Relaxed structures: Fm-3m Au(100) on P63/mmc YSF(0001)

10 cells of Au(100) on 6 of YSF(0001), with [001] along [2-1-10]; the film is strained by +1.8% and −2.1% in the plane and +0.3% along its normal. The learned potential PET-MAD placed the film on the substrate, for up to three pairs of terminations. DFT then relaxed up to 6 Å on each side of the interface, with the rest of the substrate held and the rest of the film rigid, and the same atoms of each slab alone.

The interface (Au60F36S36Y36), relaxed in r2SCAN+rVV10:
168
Lattice="-4.0266 6.9743 0 -10.0666 -3.4872 0 0 0 51.2" pbc="T T F"
F -6.25 -1.019 6.639
F -12.29 2.468 6.639
F -4.237 2.468 6.639
F -8.297 0.143 6.711
F -0.243 0.143 6.711
F -6.283 3.63 6.711
Y -8.291 -2.196 7.013
Y -6.278 1.291 7.013
Y -4.265 4.778 7.013
S -8.064 -2.318 9.523
S -6.051 1.169 9.523
S -4.038 4.656 9.523
S -10.04 1.145 9.582
S -1.987 1.145 9.582
S -8.027 4.632 9.582
Y -12.024 -0.036 10.956
Y -8.106 0.03 11.039
Y -3.971 -0.036 10.956
Y -0.053 0.03 11.039
Y -10.011 3.451 10.956
Y -6.093 3.517 11.039
S -10.067 -1.162 12.442
S -6.04 -1.162 12.442
S -12.08 2.325 12.442
S -8.053 2.325 12.442
S -4.027 2.325 12.442
S -6.04 5.812 12.442
F -8.053 -2.325 15.176
Y -10.067 -1.162 15.176
Y -6.04 -1.162 15.176
F -8.053 0 15.176
F -4.027 0 15.176
F 0 0 15.176
F -10.067 1.162 15.176
F -6.04 1.162 15.176
F -2.013 1.162 15.176
Y -12.08 2.325 15.176
Y -8.053 2.325 15.176
Y -4.027 2.325 15.176
F -10.067 3.487 15.176
F -6.04 3.487 15.176
F -2.013 3.487 15.176
F -8.053 4.65 15.176
F -4.027 4.65 15.176
Y -6.04 5.812 15.176
S -10.067 -1.162 17.911
S -6.04 -1.162 17.911
S -12.08 2.325 17.911
S -8.053 2.325 17.911
S -4.027 2.325 17.911
S -6.04 5.812 17.911
Y -8.053 0 19.353
Y -4.027 0 19.353
Y 0 0 19.353
Y -10.067 3.487 19.353
Y -6.04 3.487 19.353
Y -2.013 3.487 19.353
S -8.053 -2.325 20.796
S -10.067 1.162 20.796
S -6.04 1.162 20.796
S -2.013 1.162 20.796
S -8.053 4.65 20.796
S -4.027 4.65 20.796
Y -8.053 -2.325 23.53
F -10.067 -1.162 23.53
F -6.04 -1.162 23.53
F -8.053 0 23.53
F -4.027 0 23.53
F 0 0 23.53
Y -10.067 1.162 23.53
Y -6.04 1.162 23.53
Y -2.013 1.162 23.53
F -12.08 2.325 23.53
F -8.053 2.325 23.53
F -4.027 2.325 23.53
F -10.067 3.487 23.53
F -6.04 3.487 23.53
F -2.013 3.487 23.53
Y -8.053 4.65 23.53
Y -4.027 4.65 23.53
F -6.04 5.812 23.53
S -1.98 1.092 26.214
S -8.004 4.626 26.235
S -8.087 -2.246 26.329
S -6.118 1.14 26.307
S -9.964 1.153 26.273
S -4.055 4.643 26.25
Y -12.055 -0.033 27.537
Y -4.033 -0.001 27.613
Y -10.037 3.522 27.651
Y -4.038 6.944 27.739
Y -6.025 3.459 27.757
Y -8.074 0.036 27.928
S -12.023 2.262 29.04
S -3.909 2.292 29.12
S -10.241 -1.247 29.196
S -5.958 -1.148 29.199
S -6.112 5.781 29.18
S -8.063 2.492 29.261
Y -8.083 4.956 31.019
Y -2.165 1.994 31.197
F -3.341 0.099 31.584
Y -11.491 2.122 31.636
F -9.838 3.624 31.613
F -3.004 3.922 31.656
F -10.656 0.066 31.765
F -13.051 3.432 31.986
F -6.784 3.952 32.262
Au -8.694 -2.964 34.347
Au -5.048 -0.936 34.287
Au -7.847 -0.26 34.301
Au -1.439 1.248 34.263
Au -4.203 1.832 34.293
Au -7.023 2.431 34.305
Au -6.209 5.473 34.334
Au -10.654 0.491 34.393
Au -9.869 3.246 34.364
Au -3.43 4.64 34.367
Au -5.258 3.602 36.315
Au -8.026 4.304 36.304
Au -6.84 -1.968 36.359
Au -9.661 -1.284 36.382
Au -3.227 0.117 36.38
Au -6.027 0.815 36.36
Au -8.831 1.516 36.364
Au -11.697 2.226 36.364
Au -2.432 2.901 36.386
Au -4.444 6.403 36.355
Au -5.04 -0.945 38.378
Au -7.846 -0.232 38.396
Au -10.663 0.481 38.379
Au -1.408 1.169 38.396
Au -4.239 1.865 38.384
Au -7.049 2.565 38.388
Au -9.856 3.258 38.385
Au -12.683 3.947 38.398
Au -3.432 4.653 38.399
Au -6.241 5.341 38.39
Au -6.846 -1.976 40.452
Au -9.665 -1.279 40.452
Au -3.223 0.116 40.452
Au -6.041 0.814 40.452
Au -8.86 1.511 40.452
Au -11.678 2.209 40.452
Au -2.417 2.906 40.452
Au -5.236 3.603 40.452
Au -8.054 4.301 40.452
Au -4.431 6.393 40.452
Au -5.04 -0.938 42.527
Au -7.859 -0.24 42.527
Au -10.677 0.457 42.527
Au -1.416 1.154 42.527
Au -4.235 1.852 42.527
Au -7.053 2.549 42.527
Au -9.872 3.247 42.527
Au -12.691 3.944 42.527
Au -3.429 4.642 42.527
Au -6.248 5.339 42.527
Au -6.85 -1.984 44.573
Au -9.668 -1.287 44.573
Au -3.226 0.108 44.573
Au -6.044 0.806 44.573
Au -8.863 1.503 44.573
Au -11.682 2.201 44.573
Au -2.42 2.898 44.573
Au -5.239 3.596 44.573
Au -8.057 4.293 44.573
Au -4.434 6.385 44.573

The strained slab of Fm-3m Au(100) alone (Au60), relaxed in r2SCAN+rVV10:
60
Lattice="-4.0266 6.9743 0 -10.0666 -3.4872 0 0 0 24" pbc="T T F"
Au -5.018 -0.932 6.917
Au -7.837 -0.235 6.918
Au -10.656 0.463 6.918
Au -1.394 1.16 6.918
Au -4.213 1.858 6.917
Au -7.032 2.555 6.917
Au -9.85 3.252 6.917
Au -12.668 3.949 6.917
Au -3.407 4.648 6.917
Au -6.226 5.345 6.917
Au -6.832 -1.979 8.944
Au -9.651 -1.282 8.943
Au -3.209 0.113 8.944
Au -6.027 0.811 8.944
Au -8.846 1.508 8.944
Au -11.664 2.206 8.945
Au -2.403 2.903 8.943
Au -5.222 3.601 8.944
Au -8.04 4.298 8.944
Au -4.417 6.39 8.944
Au -5.023 -0.933 10.974
Au -7.842 -0.236 10.974
Au -10.66 0.461 10.974
Au -1.399 1.159 10.974
Au -4.218 1.857 10.974
Au -7.037 2.554 10.974
Au -9.855 3.251 10.974
Au -12.674 3.949 10.974
Au -3.413 4.646 10.974
Au -6.231 5.344 10.974
Au -6.839 -1.98 13.037
Au -9.657 -1.283 13.037
Au -3.215 0.112 13.037
Au -6.033 0.81 13.037
Au -8.852 1.507 13.037
Au -11.671 2.204 13.037
Au -2.409 2.902 13.037
Au -5.228 3.599 13.037
Au -8.047 4.297 13.037
Au -4.423 6.389 13.037
Au -5.032 -0.942 15.112
Au -7.851 -0.245 15.112
Au -10.67 0.453 15.112
Au -1.408 1.15 15.112
Au -4.227 1.848 15.112
Au -7.046 2.545 15.112
Au -9.864 3.243 15.112
Au -12.683 3.94 15.112
Au -3.422 4.638 15.112
Au -6.24 5.335 15.112
Au -6.842 -1.988 17.158
Au -9.661 -1.291 17.158
Au -3.218 0.104 17.158
Au -6.037 0.802 17.158
Au -8.855 1.499 17.158
Au -11.674 2.197 17.158
Au -2.413 2.894 17.158
Au -5.231 3.591 17.158
Au -8.05 4.289 17.158
Au -4.426 6.381 17.158
